Relaxed structures from a DFT study of As on In's site in InP (F-43m)

They can include metastable forms and reference structures, such as a clean host or a free molecule. Learned potentials proposed many of the starting structures, and made any amorphous part.

A periodic cell (1 As, 127 In and 128 P atoms), relaxed in HSE06:
256
Lattice="-11.8044 11.8044 11.8044 11.8044 -11.8044 11.8044 11.8044 11.8044 -11.8044" pbc="T T T"
P 10.327 13.279 -10.328
In 11.805 8.855 -8.85
P 7.377 7.377 -7.378
P 13.28 7.377 -7.379
P 10.327 10.33 -7.379
P 7.377 13.28 -7.377
In 5.902 5.902 -5.902
In 11.803 5.902 -5.902
In 8.852 8.853 -5.902
In 14.752 8.854 -5.903
In 5.901 11.804 -5.902
In 11.805 11.801 -5.903
P 7.377 4.426 -4.426
P 13.279 4.427 -4.427
P 4.426 7.378 -4.427
P 10.328 7.378 -4.427
P 7.377 10.329 -4.427
P 4.426 13.28 -4.427
In 11.803 2.951 -2.951
In 17.706 2.951 -2.951
In 2.951 5.902 -2.951
In 8.852 5.902 -2.951
In 14.755 5.901 -2.951
In 5.902 8.853 -2.951
In 11.803 8.853 -2.951
In 2.95 11.804 -2.951
In 8.852 11.805 -2.951
In 5.902 14.755 -2.951
In 2.95 17.706 -2.952
In 5.901 2.951 -2.95
P 1.476 1.474 -1.476
P 7.376 1.475 -1.475
P 13.279 1.475 -1.476
P 19.182 1.475 -1.476
P 4.425 4.425 -1.475
P 10.328 4.426 -1.475
P 16.23 4.426 -1.475
P 1.475 7.377 -1.476
P 7.377 7.377 -1.475
P 13.279 7.377 -1.476
P 4.426 10.329 -1.476
P 10.328 10.329 -1.476
P 1.475 13.28 -1.476
P 7.376 13.28 -1.475
P 4.426 16.231 -1.476
P 1.476 19.183 -1.475
In 0 0.003 0.001
In 5.9 -0.004 0.001
In 11.804 0 0
In 17.706 0 0
In 2.947 2.95 0.001
In 8.851 2.951 0
In 14.755 2.95 0.001
In -0.001 5.902 0
In 5.901 5.9 0
In 11.803 5.902 0
In 2.95 8.853 0
In 8.853 8.853 0
In 0 11.804 0.001
In 5.901 11.804 0
In 2.95 14.755 0
In -0.001 17.708 0
P 1.481 -1.469 1.482
P 7.378 -1.475 1.477
P 13.279 -1.475 1.476
P 19.181 -1.476 1.475
P 4.419 1.469 1.482
P 10.328 1.476 1.475
P 16.231 1.475 1.476
P 1.476 4.427 1.477
P 7.376 4.425 1.476
P 13.279 4.427 1.475
P -1.476 7.377 1.476
P 4.427 7.378 1.475
P 10.329 7.378 1.476
P 1.475 10.328 1.476
P 7.377 10.329 1.475
P -1.476 13.28 1.475
P 4.425 13.28 1.476
P 1.474 16.231 1.475
P -1.475 19.183 1.476
P 4.425 19.181 1.477
In 5.901 -2.951 2.948
In 0 2.95 2.948
In 11.804 -2.952 2.951
In 17.706 -2.952 2.951
As 2.95 0 2.951
In 8.855 0 2.951
In 14.755 0 2.951
In 20.654 0 2.951
In 5.9 2.949 2.954
In 11.804 2.951 2.951
In 17.706 2.951 2.951
In -2.952 5.903 2.952
In 2.95 5.905 2.951
In 8.853 5.902 2.95
In 14.755 5.902 2.951
In -0.001 8.853 2.951
In 5.902 8.853 2.951
In 11.804 8.854 2.951
In -2.952 11.804 2.951
In 2.95 11.804 2.951
In 8.853 11.804 2.951
In -0.001 14.755 2.951
In 5.902 14.755 2.951
In -2.952 17.706 2.95
In 2.95 17.704 2.951
P 7.377 -4.427 4.426
P 13.279 -4.427 4.427
P 4.42 -1.47 4.42
P 10.328 -1.476 4.427
P 16.231 -1.475 4.426
P 1.481 1.469 4.42
P 7.378 1.474 4.426
P 13.279 1.475 4.426
P -1.476 4.426 4.426
P 4.425 4.427 4.426
P 10.328 4.427 4.426
P 16.23 4.427 4.427
P -4.428 7.378 4.427
P 1.474 7.378 4.427
P 7.377 7.377 4.426
P 13.279 7.377 4.427
P -1.476 10.329 4.427
P 4.425 10.328 4.426
P 10.328 10.329 4.427
P -4.427 13.28 4.427
P 1.475 13.28 4.426
P 7.377 13.28 4.427
P -1.476 16.231 4.426
P 4.427 16.23 4.427
In 5.901 -5.901 5.902
In 11.804 -5.902 5.902
In 8.851 -2.951 5.902
In 14.755 -2.951 5.902
In 5.901 0.002 5.901
In 11.804 0 5.902
In 2.953 2.95 5.901
In -2.95 2.951 5.902
In 8.853 2.951 5.902
In 14.755 2.95 5.902
In -5.903 5.902 5.902
In -0.001 5.9 5.902
In 5.902 5.902 5.902
In 11.803 5.902 5.902
In -2.952 8.853 5.902
In 2.95 8.853 5.902
In 8.853 8.853 5.902
In -5.903 11.804 5.902
In 0 11.804 5.902
In 5.901 11.804 5.902
In -2.952 14.755 5.902
In 2.95 14.755 5.902
P 7.377 -7.378 7.377
P 13.279 -7.378 7.378
P 4.425 -4.426 7.377
P 10.328 -4.427 7.377
P 1.476 -1.475 7.379
P 7.377 -1.475 7.377
P 13.279 -1.476 7.378
P -1.476 1.475 7.377
P 4.425 1.474 7.379
P 10.328 1.475 7.378
P -4.427 4.426 7.377
P 1.476 4.426 7.377
P 7.377 4.426 7.378
P 13.279 4.426 7.377
P -7.379 7.378 7.378
P -1.476 7.377 7.377
P 4.426 7.377 7.378
P 10.328 7.378 7.378
P -4.427 10.329 7.378
P 1.475 10.329 7.378
P 7.376 10.329 7.377
P -7.378 13.28 7.377
P -1.476 13.28 7.377
P 4.426 13.28 7.378
In 11.803 -8.853 8.853
In 8.852 -5.902 8.853
In 5.901 -2.951 8.852
In 11.804 -2.951 8.853
In 2.95 0 8.856
In 8.853 -0.001 8.854
In -0.001 2.951 8.852
In 5.902 2.951 8.854
In 11.804 2.951 8.853
In -2.952 5.902 8.853
In 2.95 5.902 8.854
In 8.853 5.902 8.853
In -5.903 8.853 8.853
In -0.001 8.853 8.853
In 5.902 8.853 8.853
In 11.804 8.853 8.855
In -2.952 11.805 8.853
In 2.95 11.804 8.853
In 8.852 11.803 8.853
P 10.328 -7.378 10.329
P 7.377 -4.427 10.329
P 4.427 -1.476 10.329
P 10.329 -1.476 10.33
P 1.474 1.476 10.329
P 7.377 1.475 10.329
P -1.476 4.426 10.328
P 4.426 4.426 10.329
P 10.328 4.427 10.329
P -4.428 7.378 10.329
P 1.475 7.378 10.329
P 7.377 7.378 10.329
P -7.38 10.33 10.328
P -1.477 10.329 10.329
P 4.426 10.329 10.329
P 10.329 10.329 10.329
In 8.852 -8.853 11.804
In 5.902 -5.903 11.804
In 2.95 -2.952 11.804
In 8.853 -2.951 11.804
In -0.001 0 11.804
In 5.902 0 11.804
In -2.952 2.951 11.804
In 2.95 2.951 11.804
In 8.852 2.951 11.804
In -5.903 5.902 11.804
In -0.001 5.902 11.804
In 5.902 5.902 11.804
In -8.851 8.854 11.805
In -2.951 8.853 11.804
In 2.95 8.854 11.805
In 8.854 8.853 11.804
P 7.377 -7.378 13.28
P 4.426 -4.427 13.28
P 1.475 -1.475 13.28
P 7.377 -1.476 13.28
P -1.476 1.475 13.28
P 4.426 1.475 13.28
P -4.427 4.427 13.28
P 1.475 4.427 13.28
P 7.376 4.426 13.28
P -1.477 7.378 13.28
P 4.426 7.377 13.28
In 5.901 -2.951 14.755
In 2.95 0 14.755
In 0 2.95 14.755
In 5.901 2.95 14.755
In -2.951 5.901 14.756
In 2.95 5.902 14.755
P 4.425 -1.475 16.231
P 1.475 1.475 16.231
P -1.475 4.426 16.231
P 4.426 4.427 16.231
In 2.95 -2.952 17.706
In -0.001 0 17.706
In -2.952 2.951 17.707
In 2.95 2.951 17.706
P 1.474 -1.476 19.182
P -1.476 1.475 19.182
In 2.95 0 20.655

The perfect supercell (128 In and 128 P atoms), relaxed in DD-r2SCAN (10.3% exact exchange):
256
Lattice="-11.784 11.784 11.784 11.784 -11.784 11.784 11.784 11.784 -11.784" pbc="T T T"
In 11.784 8.838 -8.838
In 8.838 11.784 -8.838
P 7.365 7.365 -7.364
P 13.256 7.365 -7.365
P 10.311 10.311 -7.365
P 7.365 13.257 -7.365
In 5.892 5.892 -5.892
In 11.783 5.892 -5.892
In 8.838 8.838 -5.892
In 5.892 11.784 -5.891
P 7.364 4.419 -4.419
P 13.256 4.419 -4.419
P 4.419 7.365 -4.419
P 10.31 7.365 -4.419
P 7.365 10.311 -4.419
P 4.418 13.257 -4.419
In 5.891 2.946 -2.946
In 11.783 2.946 -2.946
In 17.675 2.946 -2.946
In 2.946 5.892 -2.946
In 8.837 5.892 -2.946
In 14.729 5.892 -2.946
In 5.892 8.838 -2.946
In 11.783 8.838 -2.946
In 2.946 11.784 -2.946
In 8.838 11.784 -2.946
In 5.892 14.73 -2.946
In 2.946 17.676 -2.946
P 1.473 1.473 -1.473
P 7.364 1.473 -1.473
P 13.256 1.473 -1.473
P 19.148 1.473 -1.473
P 4.419 4.419 -1.473
P 10.31 4.419 -1.473
P 16.202 4.419 -1.473
P 1.473 7.365 -1.473
P 7.365 7.365 -1.473
P 13.256 7.365 -1.473
P 4.419 10.311 -1.473
P 10.311 10.311 -1.473
P 1.473 13.257 -1.473
P 7.365 13.257 -1.473
P 4.419 16.203 -1.473
P 1.473 19.149 -1.473
In 0 0 0
In 5.891 0 0
In 11.783 0 0
In 17.676 0.001 0
In 2.945 2.946 0
In 8.837 2.946 0
In 14.729 2.946 0
In -0.001 5.892 0
In 5.892 5.892 0
In 11.783 5.892 0
In 2.946 8.838 0
In 8.838 8.838 0
In 0 11.784 0
In 5.892 11.784 0
In 2.946 14.73 0
In 0 17.676 0
P 1.473 -1.473 1.473
P 7.364 -1.473 1.473
P 13.256 -1.473 1.474
P 19.149 -1.473 1.473
P -1.473 1.473 1.473
P 4.418 1.473 1.473
P 10.31 1.473 1.473
P 16.202 1.473 1.473
P 1.472 4.419 1.473
P 7.365 4.419 1.473
P 13.256 4.419 1.473
P -1.474 7.365 1.473
P 4.419 7.365 1.473
P 10.311 7.365 1.473
P 1.473 10.311 1.473
P 7.365 10.311 1.473
P -1.473 13.257 1.473
P 4.419 13.257 1.473
P 1.472 16.203 1.473
P -1.473 19.149 1.473
In 5.891 -2.946 2.947
In 11.783 -2.946 2.946
In 17.676 -2.946 2.947
In 2.945 0 2.946
In 8.837 0 2.947
In 14.73 0 2.947
In -0.001 2.946 2.946
In 5.891 2.946 2.946
In 11.783 2.946 2.946
In 17.676 2.946 2.946
In -2.947 5.892 2.946
In 2.945 5.892 2.946
In 8.838 5.892 2.946
In 14.729 5.892 2.946
In -0.001 8.838 2.946
In 5.892 8.838 2.946
In 11.784 8.838 2.946
In -2.946 11.784 2.946
In 2.946 11.784 2.946
In 8.838 11.784 2.946
In -0.001 14.73 2.947
In 5.891 14.73 2.946
In -2.946 17.676 2.946
In 2.945 17.676 2.946
P 7.364 -4.419 4.419
P 13.256 -4.419 4.419
P 4.418 -1.473 4.419
P 10.31 -1.473 4.42
P 16.203 -1.473 4.42
P 1.472 1.473 4.419
P 7.364 1.473 4.419
P 13.256 1.473 4.419
P -1.474 4.419 4.419
P 4.418 4.419 4.419
P 10.311 4.419 4.419
P 16.202 4.419 4.419
P -4.42 7.365 4.419
P 1.472 7.365 4.419
P 7.365 7.365 4.419
P 13.257 7.365 4.419
P -1.474 10.311 4.419
P 4.419 10.311 4.419
P 10.311 10.311 4.419
P -4.419 13.257 4.419
P 1.472 13.257 4.419
P 7.365 13.257 4.419
P -1.474 16.203 4.42
P 4.418 16.203 4.419
In 5.891 -5.892 5.892
In 11.784 -5.892 5.892
In 2.945 -2.946 5.892
In 8.837 -2.946 5.893
In 14.729 -2.946 5.893
In 0 0 5.892
In 5.891 0 5.892
In 11.783 0 5.892
In -2.946 2.946 5.892
In 2.945 2.946 5.892
In 8.837 2.946 5.892
In 14.729 2.946 5.892
In -5.892 5.892 5.892
In -0.001 5.892 5.892
In 5.892 5.892 5.892
In 11.784 5.892 5.892
In -2.947 8.838 5.892
In 2.945 8.838 5.892
In 8.838 8.838 5.892
In -5.893 11.784 5.892
In -0.001 11.784 5.892
In 5.892 11.784 5.892
In -2.947 14.73 5.892
In 2.945 14.73 5.892
P 7.364 -7.365 7.365
P 13.257 -7.365 7.365
P 4.418 -4.419 7.365
P 10.31 -4.419 7.365
P 1.472 -1.473 7.365
P 7.364 -1.473 7.365
P 13.256 -1.473 7.366
P -1.473 1.473 7.365
P 4.418 1.473 7.365
P 10.31 1.473 7.366
P -4.42 4.419 7.365
P 1.472 4.419 7.365
P 7.364 4.419 7.365
P 13.257 4.419 7.366
P -7.365 7.365 7.365
P -1.474 7.365 7.365
P 4.418 7.365 7.365
P 10.311 7.365 7.365
P -4.42 10.311 7.365
P 1.472 10.311 7.365
P 7.365 10.311 7.365
P -7.365 13.257 7.365
P -1.474 13.257 7.365
P 4.418 13.257 7.365
In 11.784 -8.838 8.838
In 8.837 -5.892 8.838
In 5.891 -2.946 8.838
In 11.783 -2.946 8.838
In 2.945 0 8.839
In 8.837 0 8.838
In -0.001 2.946 8.838
In 5.891 2.946 8.839
In 11.783 2.946 8.839
In -2.947 5.892 8.838
In 2.945 5.892 8.838
In 8.837 5.892 8.838
In -5.893 8.838 8.838
In -0.001 8.838 8.838
In 5.892 8.838 8.838
In 11.784 8.838 8.838
In -8.838 11.784 8.838
In -2.947 11.784 8.838
In 2.945 11.784 8.838
In 8.838 11.784 8.838
P 10.311 -7.365 10.311
P 7.364 -4.419 10.311
P 4.418 -1.473 10.311
P 10.31 -1.473 10.311
P 1.472 1.473 10.311
P 7.364 1.473 10.312
P -1.474 4.419 10.311
P 4.418 4.419 10.311
P 10.31 4.419 10.312
P -4.42 7.365 10.311
P 1.472 7.365 10.312
P 7.365 7.365 10.312
P -7.365 10.311 10.311
P -1.474 10.311 10.311
P 4.419 10.311 10.311
P 10.311 10.311 10.311
In 8.837 -8.838 11.784
In 5.891 -5.892 11.784
In 2.945 -2.946 11.784
In 8.837 -2.946 11.784
In -0.001 0 11.784
In 5.891 0 11.784
In -2.946 2.946 11.784
In 2.945 2.946 11.784
In 8.837 2.946 11.785
In -5.893 5.892 11.785
In -0.001 5.892 11.784
In 5.891 5.892 11.785
In -8.838 8.838 11.784
In -2.947 8.838 11.784
In 2.945 8.838 11.785
In 8.838 8.838 11.785
P 7.364 -7.365 13.257
P 4.418 -4.419 13.257
P 1.473 -1.473 13.257
P 7.364 -1.473 13.257
P -1.473 1.473 13.257
P 4.418 1.473 13.257
P -4.42 4.419 13.257
P 1.472 4.419 13.257
P 7.364 4.419 13.258
P -7.366 7.365 13.257
P -1.474 7.365 13.257
P 4.418 7.365 13.258
In 5.891 -2.946 14.73
In 2.945 0 14.73
In -0.001 2.946 14.73
In 5.891 2.946 14.73
In -2.947 5.892 14.731
In 2.945 5.892 14.731
P 4.418 -1.473 16.203
P 1.472 1.473 16.203
P -1.474 4.419 16.203
P 4.419 4.419 16.203
In 2.946 -2.946 17.676
In 0 0 17.676
In -2.946 2.946 17.676
In 2.945 2.946 17.676
P 1.473 -1.473 19.149
P -1.473 1.473 19.149

A periodic cell (1 As, 127 In and 128 P atoms, charge +2), relaxed in DD-r2SCAN (10.3% exact exchange):
256
Lattice="-11.784 11.784 11.784 11.784 -11.784 11.784 11.784 11.784 -11.784" pbc="T T T"
In 8.87 11.784 -8.838
P 13.259 7.364 -7.364
P 10.321 10.31 -7.364
P 7.389 13.257 -7.365
In 11.779 5.898 -5.896
In 17.672 5.886 -5.888
In 8.838 8.846 -5.9
In 14.73 8.829 -5.883
P 7.329 10.315 -4.455
P 7.358 4.427 -4.425
P 13.257 4.422 -4.423
P 19.142 4.413 -4.411
P 10.302 7.371 -4.425
P 16.202 7.35 -4.404
P 4.418 13.257 -4.395
In 5.888 2.95 -2.952
In 8.83 5.9 -2.954
In 11.779 8.842 -2.952
In 8.822 11.788 -2.962
In 14.725 5.876 -2.93
In 5.883 8.846 -2.945
In 2.945 11.784 -2.913
In 5.907 14.745 -2.926
P 1.475 1.475 -1.474
P 4.418 4.434 -1.488
P 10.305 4.424 -1.478
P 1.473 7.362 -1.469
P 7.358 7.371 -1.481
P 13.257 7.369 -1.476
P 4.42 10.31 -1.462
P 10.296 10.311 -1.488
P 1.471 13.259 -1.462
P 7.367 13.256 -1.469
P 4.418 16.206 -1.469
P 19.113 1.469 -1.437
P 16.199 4.383 -1.437
In 5.881 0.003 -0.003
In 11.786 0.063 0.002
In 14.666 2.944 0.002
In 20.622 2.938 0.008
In 2.946 2.955 -0.009
In 8.817 2.961 -0.015
In -0.005 5.886 0.004
In 5.888 5.898 -0.004
In 11.768 5.913 -0.015
In 17.667 5.893 0.008
In 2.942 8.836 0.01
In 8.831 8.842 -0.004
In -0.003 11.781 0.01
In 5.894 11.787 0.01
In 11.774 11.783 -0.009
In 2.948 14.733 0.01
In 0.003 17.67 -0.004
In 2.945 20.613 -0.009
P 19.173 -1.473 1.473
P -1.463 1.475 1.471
P 4.413 1.478 1.468
P 10.286 1.473 1.473
P 1.475 4.42 1.471
P 7.36 4.422 1.474
P 13.256 4.443 1.473
P 19.113 4.383 1.476
P 4.42 7.364 1.475
P 10.308 7.369 1.474
P 1.468 10.307 1.478
P 7.366 10.31 1.475
P -1.475 13.259 1.475
P 4.423 13.262 1.478
P 10.309 13.255 1.471
P 1.471 16.204 1.475
P -1.47 19.146 1.474
P 4.416 19.148 1.471
P 13.362 -1.368 1.578
P 16.097 1.368 1.578
In 5.881 -2.948 2.949
In 2.945 0 2.946
In 8.805 0 2.946
As 14.729 0 2.946
In 0.01 2.949 2.949
In 5.881 2.949 2.943
In 11.786 2.944 2.882
In 2.945 5.892 2.946
In 8.853 5.876 2.942
In 14.729 5.925 2.946
In -0.01 8.829 2.945
In 5.901 8.829 2.946
In 11.781 8.848 2.943
In -2.947 11.784 2.946
In 2.945 11.784 2.946
In 8.837 11.784 2.946
In -0.01 14.739 2.946
In 5.901 14.739 2.945
In 2.945 17.676 2.946
In 0.01 20.62 2.943
In 11.786 -2.943 3.009
In 17.673 2.943 3.009
P 16.097 -1.368 4.314
P 13.362 1.368 4.314
P 19.113 -4.383 4.415
P 4.413 -1.477 4.423
P 10.286 -1.473 4.419
P 1.478 1.478 4.423
P 7.353 1.475 4.42
P -1.47 4.422 4.418
P 4.416 4.42 4.42
P 10.346 4.383 4.415
P 16.202 4.443 4.419
P -4.417 7.369 4.418
P 1.471 7.364 4.416
P 7.379 7.35 4.419
P 13.255 7.376 4.42
P -1.475 10.31 4.416
P 4.423 10.307 4.414
P 10.309 10.314 4.42
P -4.418 13.255 4.42
P 1.468 13.262 4.414
P 7.366 13.259 4.416
P -1.488 16.218 4.419
P 4.42 16.204 4.416
In 8.817 -2.961 5.907
In 14.666 -2.943 5.889
In 11.786 -0.063 5.889
In 0.01 0.003 5.894
In 5.881 -0.003 5.894
In 17.673 0.063 5.889
In 8.837 2.938 5.884
In 14.793 2.943 5.889
In -2.926 2.961 5.907
In 2.945 2.955 5.901
In -5.877 5.913 5.907
In 0.003 5.898 5.896
In 5.895 5.886 5.888
In 11.791 5.893 5.884
In -2.941 8.842 5.896
In 2.948 8.836 5.881
In 8.843 8.834 5.888
In -5.883 11.783 5.901
In -0.003 11.787 5.881
In 5.894 11.781 5.881
In 11.774 11.785 5.901
In -2.953 14.734 5.888
In 2.942 14.733 5.881
In 8.831 14.726 5.896
P 16.199 -4.383 7.329
P 10.346 1.47 7.329
P 13.26 4.383 7.329
P 13.257 -7.369 7.368
P 10.305 -4.424 7.37
P 1.475 -1.475 7.366
P 7.36 -1.472 7.368
P 13.256 -1.473 7.389
P -1.47 1.472 7.368
P 4.416 1.475 7.366
P -4.415 4.424 7.37
P 1.473 4.434 7.38
P 7.373 4.413 7.359
P -7.366 7.369 7.368
P -1.468 7.371 7.373
P 4.418 7.362 7.361
P 10.316 7.357 7.359
P -4.405 10.311 7.38
P 1.471 10.31 7.354
P 7.367 10.312 7.361
P -7.364 13.255 7.366
P -1.476 13.256 7.361
P 4.42 13.259 7.354
P 10.296 13.257 7.38
In 11.779 -8.842 8.844
In 8.83 -5.9 8.846
In 14.725 -5.876 8.822
In 5.888 -2.95 8.844
In 2.945 0 8.838
In 8.853 -0.004 8.822
In 0.003 2.95 8.844
In 5.895 2.942 8.832
In 11.791 2.938 8.839
In -2.939 5.9 8.846
In 8.845 5.884 8.83
In 14.734 5.876 8.822
In -5.889 8.842 8.844
In 0.007 8.846 8.837
In 5.907 8.823 8.817
In 11.787 8.834 8.832
In -8.839 11.784 8.838
In 2.945 11.784 8.805
In -0.016 14.745 8.817
In 5.883 14.722 8.837
In 11.768 -2.961 8.858
In 2.95 5.908 8.854
In -2.931 11.788 8.854
In 8.822 11.78 8.854
P 10.302 -7.371 10.317
P 7.358 -4.427 10.317
P 4.42 -1.47 10.31
P 10.308 -1.472 10.315
P 1.471 1.471 10.31
P 7.379 1.473 10.296
P -1.468 4.427 10.317
P 4.418 4.415 10.308
P 10.316 4.413 10.303
P -4.411 7.371 10.317
P 1.476 7.401 10.347
P 7.369 7.36 10.306
P 13.257 7.35 10.296
P -7.368 10.309 10.31
P -1.438 10.315 10.347
P 4.418 10.311 10.287
P 10.314 10.312 10.308
P -4.424 13.256 10.308
P 1.472 13.257 10.287
In 2.942 -2.936 11.781
In 8.831 -2.95 11.788
In 5.901 0.001 11.775
In -2.941 2.95 11.788
In 2.948 2.936 11.781
In 8.843 2.942 11.78
In -5.889 5.898 11.788
In 0.007 5.891 11.792
In 5.907 5.872 11.769
In -2.947 8.846 11.792
In 3.009 8.841 11.786
In 8.858 8.823 11.769
In 5.889 11.721 11.786
In -11.774 11.781 11.781
P 4.42 -4.408 13.255
P 10.296 -4.434 13.257
P 1.468 -1.468 13.252
P 7.366 -1.47 13.255
P 4.423 1.468 13.252
P -4.405 4.434 13.257
P 1.471 4.408 13.255
P 7.367 4.415 13.258
P 4.418 7.341 13.257
P -1.438 7.401 13.26
P -10.306 10.307 13.252
P -4.431 10.31 13.255
In 8.822 -5.908 14.734
In 5.894 -2.936 14.733
In 2.945 0 14.73
In -0.003 2.936 14.733
In 5.894 2.936 14.727
In -2.931 5.908 14.734
In 2.945 5.859 14.73
In 8.822 5.908 14.726
In 5.889 8.841 14.667
P 4.423 -1.468 16.207
P 1.468 1.468 16.207
P -1.476 4.415 16.202
P 4.42 4.408 16.204
P 1.472 7.341 16.203
P -4.424 7.362 16.202
In 2.948 -2.936 17.678
In 2.942 2.936 17.678
In -0.016 5.872 17.691
In 5.883 5.891 17.668
P 1.471 -1.47 19.15
